Relaxed structures from a DFT study of Mn substituting for Al at the Σ5 (310)[001] symmetric tilt grain boundary in CsCl-type NiAl

They can include metastable forms and reference structures, such as a clean host or a free molecule. Learned potentials proposed many of the starting structures, and made any amorphous part.

A slab (Al83MnNi84, net moment 6.1 μB), relaxed in r2SCAN with the first 24 atoms held:
168
Lattice="8.5913 0 0 0 9.056 0 0 0 38.56" pbc="T T F"
Al 1.433 8.987 15.665
Al 4.297 8.987 15.665
Al 7.16 8.987 15.665
Al 1.433 2.622 16.239
Al 4.297 2.622 16.239
Al 7.16 2.622 16.239
Ni 0.001 7.125 16.329
Ni 2.865 7.125 16.329
Ni 5.728 7.125 16.329
Ni 0.001 0.925 17.533
Ni 2.865 0.925 17.533
Ni 5.728 0.925 17.533
Al 1.433 5.325 17.505
Al 4.297 5.325 17.505
Al 7.16 5.325 17.505
Ni 0.001 7.131 18.692
Ni 2.865 7.131 18.692
Ni 5.728 7.131 18.692
Al 1.433 2.632 18.786
Al 4.297 2.632 18.786
Al 7.16 2.632 18.786
Al 1.433 8.985 19.389
Al 4.297 8.985 19.389
Al 7.16 8.985 19.389
Al 1.435 8.83 6.53
Al 4.304 8.845 6.482
Al 7.156 8.845 6.482
Ni 0.003 4.597 6.635
Ni 2.863 4.597 6.635
Ni 5.729 4.597 6.629
Al 4.305 2.745 7.23
Al 7.154 2.745 7.23
Al 1.434 2.75 7.241
Ni 2.901 7.124 7.347
Ni 8.559 7.124 7.347
Ni 5.73 7.151 7.391
Ni 2.89 0.924 8.091
Ni 5.729 0.886 8.13
Ni 8.569 0.924 8.091
Al 1.434 5.405 8.338
Al 4.305 5.379 8.335
Al 7.154 5.379 8.335
Mn 1.434 8.084 9.145
Ni 0.003 3.517 9.203
Ni 2.865 3.517 9.203
Ni 5.729 3.506 9.203
Al 4.279 8.088 9.155
Al 7.181 8.088 9.155
Al 1.434 1.673 9.999
Al 4.295 1.698 10.015
Al 7.165 1.698 10.015
Ni 5.729 6.294 10.145
Ni 2.884 6.268 10.152
Ni 8.574 6.268 10.152
Al 1.434 4.434 10.983
Al 4.301 4.436 10.986
Al 7.158 4.436 10.986
Ni 2.885 8.964 11.014
Ni 5.73 8.962 10.985
Ni 8.573 8.964 11.014
Ni 0.005 2.596 11.84
Ni 2.863 2.596 11.839
Ni 5.729 2.602 11.843
Al 1.434 7.184 11.916
Al 4.301 7.18 11.938
Al 7.158 7.18 11.938
Al 1.433 0.804 12.776
Al 4.301 0.807 12.779
Al 7.157 0.807 12.779
Ni 0.003 5.354 12.794
Ni 2.864 5.354 12.794
Ni 5.729 5.353 12.798
Al 1.434 3.539 13.661
Al 4.295 3.539 13.662
Al 7.163 3.539 13.662
Ni 0.002 8.097 13.777
Ni 2.866 8.097 13.777
Ni 5.729 8.095 13.781
Ni 0.002 1.693 14.534
Ni 2.865 1.693 14.534
Ni 5.729 1.695 14.532
Al 1.433 6.26 14.6
Al 4.296 6.257 14.604
Al 7.162 6.257 14.605
Ni 0.003 4.486 15.504
Ni 2.864 4.486 15.504
Ni 5.729 4.485 15.503
Ni 0.001 4.506 19.499
Ni 2.865 4.506 19.499
Ni 5.729 4.507 19.5
Al 1.433 6.27 20.427
Al 4.297 6.27 20.427
Al 7.161 6.27 20.427
Ni 0.001 1.698 20.488
Ni 2.865 1.698 20.488
Ni 5.729 1.698 20.488
Al 1.433 3.562 21.345
Al 4.297 3.562 21.346
Al 7.161 3.563 21.346
Ni 0.002 8.09 21.275
Ni 2.865 8.09 21.275
Ni 5.729 8.09 21.275
Ni 0.002 5.371 22.235
Ni 2.865 5.371 22.235
Ni 5.729 5.371 22.235
Al 1.433 0.814 22.254
Al 4.297 0.814 22.254
Al 7.161 0.814 22.254
Ni 0.002 2.644 23.149
Ni 2.866 2.644 23.149
Ni 5.73 2.644 23.149
Al 1.434 7.18 23.131
Al 4.298 7.18 23.131
Al 7.162 7.18 23.131
Al 1.434 4.463 24.048
Al 4.298 4.463 24.048
Al 7.162 4.463 24.048
Ni 0.003 8.975 24.059
Ni 2.866 8.974 24.059
Ni 5.73 8.974 24.059
Al 1.435 1.743 24.945
Al 4.298 1.743 24.945
Al 7.162 1.743 24.945
Ni 0.003 6.264 24.962
Ni 2.866 6.265 24.962
Ni 5.73 6.264 24.961
Ni 0.003 3.556 25.851
Ni 2.867 3.556 25.851
Ni 5.731 3.556 25.851
Al 1.435 8.071 25.861
Al 4.299 8.071 25.861
Al 7.163 8.071 25.861
Ni 0.003 0.859 26.746
Ni 2.867 0.859 26.746
Ni 5.731 0.859 26.746
Al 1.435 5.347 26.796
Al 4.299 5.347 26.796
Al 7.163 5.347 26.796
Al 1.436 2.677 27.666
Al 4.299 2.677 27.666
Al 7.163 2.677 27.666
Ni 0.004 7.142 27.661
Ni 2.867 7.142 27.661
Ni 5.731 7.142 27.661
Al 1.436 8.982 28.52
Al 4.299 8.982 28.52
Al 7.163 8.982 28.52
Ni 0.004 4.466 28.676
Ni 2.868 4.466 28.676
Ni 5.731 4.466 28.676
Ni 0.004 1.724 29.397
Ni 2.867 1.724 29.397
Ni 5.731 1.724 29.397
Al 1.436 6.288 29.57
Al 4.299 6.288 29.569
Al 7.163 6.288 29.569
Ni 0.004 8.129 30.23
Ni 2.868 8.129 30.23
Ni 5.731 8.129 30.23
Al 1.436 3.505 30.442
Al 4.3 3.505 30.442
Al 7.163 3.505 30.442
Al 1.436 0.708 31.291
Al 4.3 0.708 31.291
Al 7.164 0.708 31.291
Ni 0.004 2.457 32.03
Ni 2.868 2.457 32.03
Ni 5.732 2.457 32.03

A slab (Al83MnNi84, net moment 7.3 μB), relaxed in r2SCAN with the first 24 atoms held:
168
Lattice="8.5913 0 0 0 9.056 0 0 0 38.56" pbc="T T F"
Al 1.433 8.987 15.665
Al 4.297 8.987 15.665
Al 7.16 8.987 15.665
Al 1.433 2.622 16.239
Al 4.297 2.622 16.239
Al 7.16 2.622 16.239
Ni 0.001 7.125 16.329
Ni 2.865 7.125 16.329
Ni 5.728 7.125 16.329
Ni 0.001 0.925 17.533
Ni 2.865 0.925 17.533
Ni 5.728 0.925 17.533
Al 1.433 5.325 17.505
Al 4.297 5.325 17.505
Al 7.16 5.325 17.505
Ni 0.001 7.131 18.692
Ni 2.865 7.131 18.692
Ni 5.728 7.131 18.692
Al 1.433 2.632 18.786
Al 4.297 2.632 18.786
Al 7.16 2.632 18.786
Al 1.433 8.985 19.389
Al 4.297 8.985 19.389
Al 7.16 8.985 19.389
Al 1.434 8.85 6.528
Al 4.298 8.829 6.5
Al 7.162 8.829 6.5
Ni 2.973 4.623 6.63
Ni 8.486 4.623 6.63
Ni 5.729 4.564 6.655
Mn 1.434 2.719 7.146
Al 4.297 2.699 7.245
Al 7.163 2.699 7.245
Ni 2.872 7.143 7.41
Ni 5.73 7.141 7.399
Ni 8.588 7.143 7.41
Ni 5.73 0.86 8.143
Ni 2.898 0.85 8.161
Ni 8.561 0.85 8.161
Al 1.434 5.358 8.295
Al 4.32 5.389 8.368
Al 7.139 5.389 8.368
Ni 2.873 3.513 9.174
Ni 5.729 3.495 9.203
Ni 8.587 3.512 9.173
Al 1.435 8.072 9.173
Al 4.302 8.075 9.179
Al 7.159 8.075 9.179
Al 1.435 1.7 9.996
Al 4.299 1.695 10.028
Al 7.161 1.695 10.028
Ni 0.011 6.274 10.147
Ni 2.857 6.274 10.147
Ni 5.729 6.295 10.178
Al 1.434 4.43 10.969
Al 4.297 4.431 10.983
Al 7.163 4.431 10.983
Ni 0.006 8.963 10.995
Ni 2.862 8.963 10.995
Ni 5.73 8.956 11.011
Ni 0.009 2.6 11.838
Ni 2.859 2.6 11.838
Ni 5.73 2.597 11.845
Al 1.434 7.18 11.937
Al 4.288 7.18 11.942
Al 7.17 7.18 11.942
Al 1.433 0.807 12.776
Al 4.293 0.807 12.78
Al 7.165 0.807 12.78
Ni 0.005 5.348 12.789
Ni 2.861 5.348 12.79
Ni 5.729 5.354 12.796
Al 1.434 3.538 13.662
Al 4.297 3.539 13.662
Al 7.162 3.539 13.662
Ni 0.004 8.098 13.78
Ni 2.864 8.097 13.779
Ni 5.73 8.096 13.777
Ni 0.003 1.693 14.537
Ni 2.864 1.693 14.537
Ni 5.729 1.694 14.532
Al 1.433 6.257 14.604
Al 4.295 6.257 14.603
Al 7.162 6.257 14.603
Ni 0.001 4.484 15.502
Ni 2.865 4.484 15.502
Ni 5.729 4.487 15.502
Ni 0.001 4.507 19.498
Ni 2.865 4.506 19.498
Ni 5.729 4.507 19.5
Al 1.433 6.27 20.427
Al 4.297 6.27 20.427
Al 7.161 6.27 20.427
Ni 0.001 1.698 20.487
Ni 2.865 1.698 20.487
Ni 5.729 1.698 20.488
Al 1.434 3.563 21.345
Al 4.297 3.563 21.346
Al 7.161 3.563 21.346
Ni 0.002 8.091 21.275
Ni 2.865 8.091 21.275
Ni 5.729 8.09 21.275
Ni 0.002 5.371 22.235
Ni 2.866 5.371 22.235
Ni 5.73 5.371 22.235
Al 1.433 0.814 22.254
Al 4.297 0.814 22.254
Al 7.161 0.814 22.254
Ni 0.003 2.644 23.149
Ni 2.866 2.644 23.149
Ni 5.73 2.644 23.149
Al 1.434 7.18 23.131
Al 4.298 7.18 23.131
Al 7.162 7.18 23.131
Al 1.434 4.463 24.048
Al 4.298 4.463 24.048
Al 7.162 4.463 24.048
Ni 0.003 8.975 24.059
Ni 2.866 8.975 24.059
Ni 5.73 8.975 24.059
Al 1.435 1.743 24.945
Al 4.299 1.743 24.945
Al 7.162 1.743 24.945
Ni 0.003 6.265 24.961
Ni 2.867 6.265 24.961
Ni 5.73 6.265 24.961
Ni 0.003 3.556 25.851
Ni 2.867 3.556 25.851
Ni 5.731 3.556 25.851
Al 1.435 8.072 25.861
Al 4.299 8.072 25.861
Al 7.163 8.072 25.861
Ni 0.003 0.859 26.746
Ni 2.867 0.859 26.746
Ni 5.731 0.859 26.746
Al 1.435 5.347 26.796
Al 4.299 5.347 26.796
Al 7.163 5.347 26.796
Al 1.436 2.677 27.666
Al 4.3 2.677 27.666
Al 7.163 2.677 27.666
Ni 0.004 7.143 27.661
Ni 2.868 7.143 27.661
Ni 5.731 7.143 27.661
Al 1.436 8.982 28.52
Al 4.3 8.982 28.52
Al 7.163 8.982 28.52
Ni 0.004 4.466 28.675
Ni 2.868 4.466 28.675
Ni 5.732 4.466 28.676
Ni 0.004 1.724 29.398
Ni 2.868 1.724 29.398
Ni 5.731 1.724 29.398
Al 1.436 6.288 29.569
Al 4.3 6.288 29.569
Al 7.163 6.288 29.569
Ni 0.004 8.128 30.229
Ni 2.868 8.128 30.229
Ni 5.731 8.128 30.229
Al 1.436 3.506 30.442
Al 4.3 3.506 30.442
Al 7.163 3.506 30.442
Al 1.436 0.706 31.291
Al 4.3 0.706 31.291
Al 7.164 0.706 31.291
Ni 0.004 2.457 32.028
Ni 2.868 2.457 32.028
Ni 5.732 2.457 32.028

A slab (Al83MnNi84, net moment 6.2 μB), relaxed in r2SCAN with the first 24 atoms held:
168
Lattice="8.5913 0 0 0 9.056 0 0 0 38.56" pbc="T T F"
Al 1.433 8.987 15.665
Al 4.297 8.987 15.665
Al 7.16 8.987 15.665
Al 1.433 2.622 16.239
Al 4.297 2.622 16.239
Al 7.16 2.622 16.239
Ni 0.001 7.125 16.329
Ni 2.865 7.125 16.329
Ni 5.728 7.125 16.329
Ni 0.001 0.925 17.533
Ni 2.865 0.925 17.533
Ni 5.728 0.925 17.533
Al 1.433 5.325 17.505
Al 4.297 5.325 17.505
Al 7.16 5.325 17.505
Ni 0.001 7.131 18.692
Ni 2.865 7.131 18.692
Ni 5.728 7.131 18.692
Al 1.433 2.632 18.786
Al 4.297 2.632 18.786
Al 7.16 2.632 18.786
Al 1.433 8.985 19.389
Al 4.297 8.985 19.389
Al 7.16 8.985 19.389
Al 1.434 8.825 6.5
Al 4.298 8.825 6.5
Al 7.162 8.825 6.499
Ni 0.001 4.574 6.643
Ni 2.865 4.574 6.643
Ni 5.729 4.574 6.643
Al 1.434 2.725 7.248
Al 4.298 2.725 7.248
Al 7.161 2.725 7.248
Ni 0.002 7.136 7.399
Ni 2.866 7.136 7.399
Ni 5.73 7.136 7.399
Ni 0.002 0.877 8.125
Ni 2.866 0.877 8.125
Ni 5.73 0.877 8.125
Al 1.434 5.374 8.338
Al 4.298 5.374 8.338
Al 7.161 5.374 8.338
Ni 0.002 3.506 9.208
Ni 2.866 3.506 9.208
Ni 5.73 3.506 9.209
Al 1.434 8.079 9.167
Al 4.298 8.079 9.167
Al 7.162 8.079 9.167
Al 1.434 1.692 10.019
Al 4.298 1.692 10.019
Al 7.162 1.692 10.019
Ni 0.002 6.283 10.15
Ni 2.866 6.283 10.15
Ni 5.729 6.283 10.15
Al 1.434 4.436 10.986
Al 4.298 4.437 10.986
Al 7.161 4.437 10.986
Ni 0.002 8.957 10.995
Ni 2.866 8.957 10.995
Ni 5.73 8.957 10.995
Ni 0.002 2.599 11.844
Ni 2.866 2.599 11.844
Ni 5.73 2.599 11.845
Al 1.434 7.179 11.937
Al 4.297 7.179 11.937
Al 7.161 7.179 11.937
Al 1.433 0.805 12.777
Al 4.297 0.805 12.777
Al 7.161 0.805 12.777
Ni 0.002 5.354 12.795
Ni 2.865 5.354 12.795
Ni 5.729 5.354 12.795
Al 1.434 3.539 13.663
Al 4.298 3.539 13.663
Al 7.161 3.539 13.663
Ni 0.002 8.096 13.777
Ni 2.866 8.096 13.777
Ni 5.729 8.096 13.777
Ni 0.001 1.693 14.533
Ni 2.865 1.693 14.533
Ni 5.729 1.693 14.532
Al 1.433 6.258 14.605
Al 4.297 6.258 14.604
Al 7.161 6.258 14.605
Ni 0.001 4.486 15.504
Ni 2.865 4.486 15.504
Ni 5.729 4.486 15.504
Ni 0.001 4.506 19.499
Ni 2.866 4.506 19.499
Ni 5.729 4.506 19.501
Al 1.433 6.269 20.427
Al 4.297 6.27 20.428
Al 7.161 6.27 20.427
Ni 0.001 1.698 20.486
Ni 2.865 1.698 20.486
Ni 5.729 1.699 20.488
Al 1.433 3.562 21.347
Al 4.297 3.562 21.347
Al 7.161 3.562 21.347
Ni 0.002 8.091 21.273
Ni 2.865 8.091 21.273
Ni 5.729 8.091 21.273
Ni 0.003 5.369 22.236
Ni 2.865 5.369 22.236
Ni 5.73 5.37 22.238
Al 1.433 0.816 22.253
Al 4.297 0.814 22.253
Al 7.161 0.814 22.253
Al 1.434 7.18 23.127
Al 4.298 7.181 23.128
Al 7.162 7.181 23.128
Ni 0.003 2.643 23.152
Ni 2.866 2.643 23.152
Ni 5.73 2.642 23.152
Al 4.296 4.461 24.049
Al 7.164 4.461 24.049
Al 1.434 4.46 24.051
Ni 0.004 8.975 24.054
Ni 2.865 8.975 24.054
Ni 5.73 8.975 24.059
Al 4.297 1.739 24.948
Al 7.164 1.739 24.949
Al 1.435 1.743 24.95
Ni 0.004 6.268 24.957
Ni 2.865 6.268 24.957
Ni 5.73 6.266 24.954
Ni 5.73 3.55 25.845
Ni 0.003 3.552 25.859
Ni 2.867 3.552 25.859
Al 1.435 8.075 25.858
Al 4.297 8.074 25.859
Al 7.164 8.074 25.859
Ni 0.009 0.86 26.753
Ni 2.861 0.86 26.753
Ni 5.731 0.855 26.753
Al 1.435 5.346 26.79
Al 4.301 5.348 26.783
Al 7.161 5.348 26.783
Al 1.436 2.68 27.694
Al 4.301 2.666 27.668
Al 7.162 2.666 27.668
Ni 0.005 7.144 27.655
Ni 2.866 7.144 27.656
Ni 5.731 7.141 27.652
Al 1.436 8.983 28.524
Al 4.293 8.979 28.521
Al 7.17 8.979 28.522
Ni 2.889 4.465 28.638
Ni 8.573 4.465 28.638
Ni 5.731 4.464 28.656
Ni 2.873 1.724 29.436
Ni 5.731 1.715 29.407
Ni 8.589 1.724 29.436
Al 1.436 6.264 29.552
Al 4.29 6.277 29.554
Al 7.173 6.277 29.554
Ni 0.018 8.114 30.232
Ni 2.853 8.114 30.232
Ni 5.731 8.091 30.207
Al 4.3 3.519 30.43
Al 7.163 3.518 30.429
Mn 1.436 3.545 30.529
Al 4.325 0.642 31.289
Al 7.138 0.642 31.289
Al 1.436 0.724 31.292
Ni 5.732 2.43 32.009
Ni 2.975 2.403 32.056
Ni 8.488 2.402 32.056

A slab (Al83MnNi84, net moment 7.5 μB), relaxed in r2SCAN with the first 24 atoms held:
168
Lattice="8.5913 0 0 0 9.056 0 0 0 38.56" pbc="T T F"
Al 1.433 8.987 15.665
Al 4.297 8.987 15.665
Al 7.16 8.987 15.665
Al 1.433 2.622 16.239
Al 4.297 2.622 16.239
Al 7.16 2.622 16.239
Ni 0.001 7.125 16.329
Ni 2.865 7.125 16.329
Ni 5.728 7.125 16.329
Ni 0.001 0.925 17.533
Ni 2.865 0.925 17.533
Ni 5.728 0.925 17.533
Al 1.433 5.325 17.505
Al 4.297 5.325 17.505
Al 7.16 5.325 17.505
Ni 0.001 7.131 18.692
Ni 2.865 7.131 18.692
Ni 5.728 7.131 18.692
Al 1.433 2.632 18.786
Al 4.297 2.632 18.786
Al 7.16 2.632 18.786
Al 1.433 8.985 19.389
Al 4.297 8.985 19.389
Al 7.16 8.985 19.389
Al 1.434 8.814 6.5
Al 4.306 8.833 6.493
Al 7.154 8.832 6.493
Ni 2.905 4.551 6.62
Ni 8.554 4.551 6.62
Ni 5.73 4.564 6.656
Al 4.31 2.7 7.244
Al 7.149 2.699 7.244
Al 1.434 2.73 7.263
Ni 5.729 7.139 7.41
Ni 2.89 7.15 7.388
Ni 8.57 7.151 7.389
Ni 0.003 0.874 8.129
Ni 2.865 0.874 8.129
Ni 5.729 0.861 8.139
Mn 1.434 5.36 8.312
Al 4.286 5.377 8.345
Al 7.173 5.377 8.345
Ni 2.889 3.48 9.193
Ni 5.73 3.501 9.204
Ni 8.569 3.48 9.193
Al 1.434 8.05 9.156
Al 4.296 8.078 9.171
Al 7.163 8.078 9.171
Al 1.434 1.685 10.017
Al 4.299 1.686 10.024
Al 7.161 1.686 10.024
Ni 2.883 6.292 10.172
Ni 5.729 6.285 10.157
Ni 8.576 6.292 10.171
Al 1.434 4.439 10.954
Al 4.298 4.432 10.984
Al 7.161 4.432 10.984
Ni 0.006 8.955 10.995
Ni 2.862 8.955 10.995
Ni 5.729 8.959 10.998
Ni 0.006 2.598 11.84
Ni 2.862 2.598 11.84
Ni 5.73 2.597 11.844
Al 1.434 7.178 11.94
Al 4.299 7.181 11.944
Al 7.16 7.181 11.944
Al 1.433 0.805 12.778
Al 4.295 0.805 12.778
Al 7.163 0.805 12.778
Ni 0.003 5.349 12.791
Ni 2.864 5.349 12.791
Ni 5.729 5.35 12.796
Al 1.433 3.539 13.657
Al 4.296 3.537 13.662
Al 7.162 3.537 13.662
Ni 0.003 8.097 13.781
Ni 2.865 8.097 13.781
Ni 5.729 8.097 13.777
Ni 0.002 1.694 14.534
Ni 2.865 1.694 14.533
Ni 5.729 1.692 14.532
Al 1.433 6.256 14.604
Al 4.296 6.256 14.604
Al 7.161 6.257 14.605
Ni 0.002 4.484 15.501
Ni 2.865 4.484 15.501
Ni 5.729 4.485 15.504
Ni 0.001 4.506 19.498
Ni 2.866 4.506 19.498
Ni 5.729 4.507 19.499
Al 1.433 6.27 20.427
Al 4.297 6.27 20.427
Al 7.161 6.27 20.427
Ni 0.001 1.698 20.487
Ni 2.865 1.698 20.488
Ni 5.729 1.698 20.487
Al 1.434 3.562 21.345
Al 4.297 3.562 21.345
Al 7.161 3.562 21.345
Ni 0.002 8.09 21.274
Ni 2.865 8.09 21.275
Ni 5.729 8.09 21.275
Ni 0.002 5.37 22.234
Ni 2.866 5.37 22.234
Ni 5.729 5.37 22.235
Al 1.433 0.814 22.254
Al 4.297 0.814 22.254
Al 7.161 0.814 22.254
Ni 0.002 2.644 23.148
Ni 2.866 2.644 23.148
Ni 5.73 2.644 23.148
Al 1.434 7.18 23.13
Al 4.298 7.18 23.13
Al 7.162 7.18 23.13
Al 1.434 4.463 24.048
Al 4.298 4.463 24.048
Al 7.162 4.463 24.048
Ni 0.003 8.974 24.059
Ni 2.866 8.974 24.059
Ni 5.73 8.974 24.058
Al 1.435 1.742 24.945
Al 4.299 1.742 24.945
Al 7.162 1.742 24.945
Ni 0.003 6.264 24.961
Ni 2.867 6.264 24.961
Ni 5.73 6.264 24.961
Ni 2.867 3.555 25.85
Ni 5.731 3.555 25.85
Ni 0.003 3.555 25.85
Al 1.435 8.071 25.86
Al 4.299 8.071 25.86
Al 7.163 8.071 25.86
Ni 0.003 0.858 26.745
Ni 2.867 0.858 26.745
Ni 5.731 0.858 26.745
Al 1.435 5.346 26.795
Al 4.299 5.346 26.795
Al 7.163 5.346 26.795
Al 1.436 2.676 27.665
Al 4.3 2.676 27.665
Al 7.163 2.676 27.665
Ni 0.004 7.142 27.66
Ni 2.868 7.142 27.66
Ni 5.731 7.142 27.66
Al 1.436 8.981 28.519
Al 4.3 8.981 28.518
Al 7.163 8.981 28.518
Ni 0.004 4.466 28.675
Ni 2.868 4.466 28.675
Ni 5.731 4.466 28.675
Ni 0.004 1.723 29.397
Ni 2.867 1.723 29.397
Ni 5.731 1.723 29.397
Al 1.436 6.287 29.568
Al 4.3 6.287 29.568
Al 7.163 6.287 29.568
Ni 0.004 8.127 30.228
Ni 2.868 8.127 30.228
Ni 5.731 8.127 30.228
Al 1.436 3.505 30.441
Al 4.3 3.505 30.441
Al 7.163 3.505 30.441
Al 1.436 0.706 31.29
Al 4.3 0.706 31.29
Al 7.164 0.706 31.29
Ni 0.004 2.456 32.028
Ni 2.868 2.456 32.028
Ni 5.732 2.456 32.028
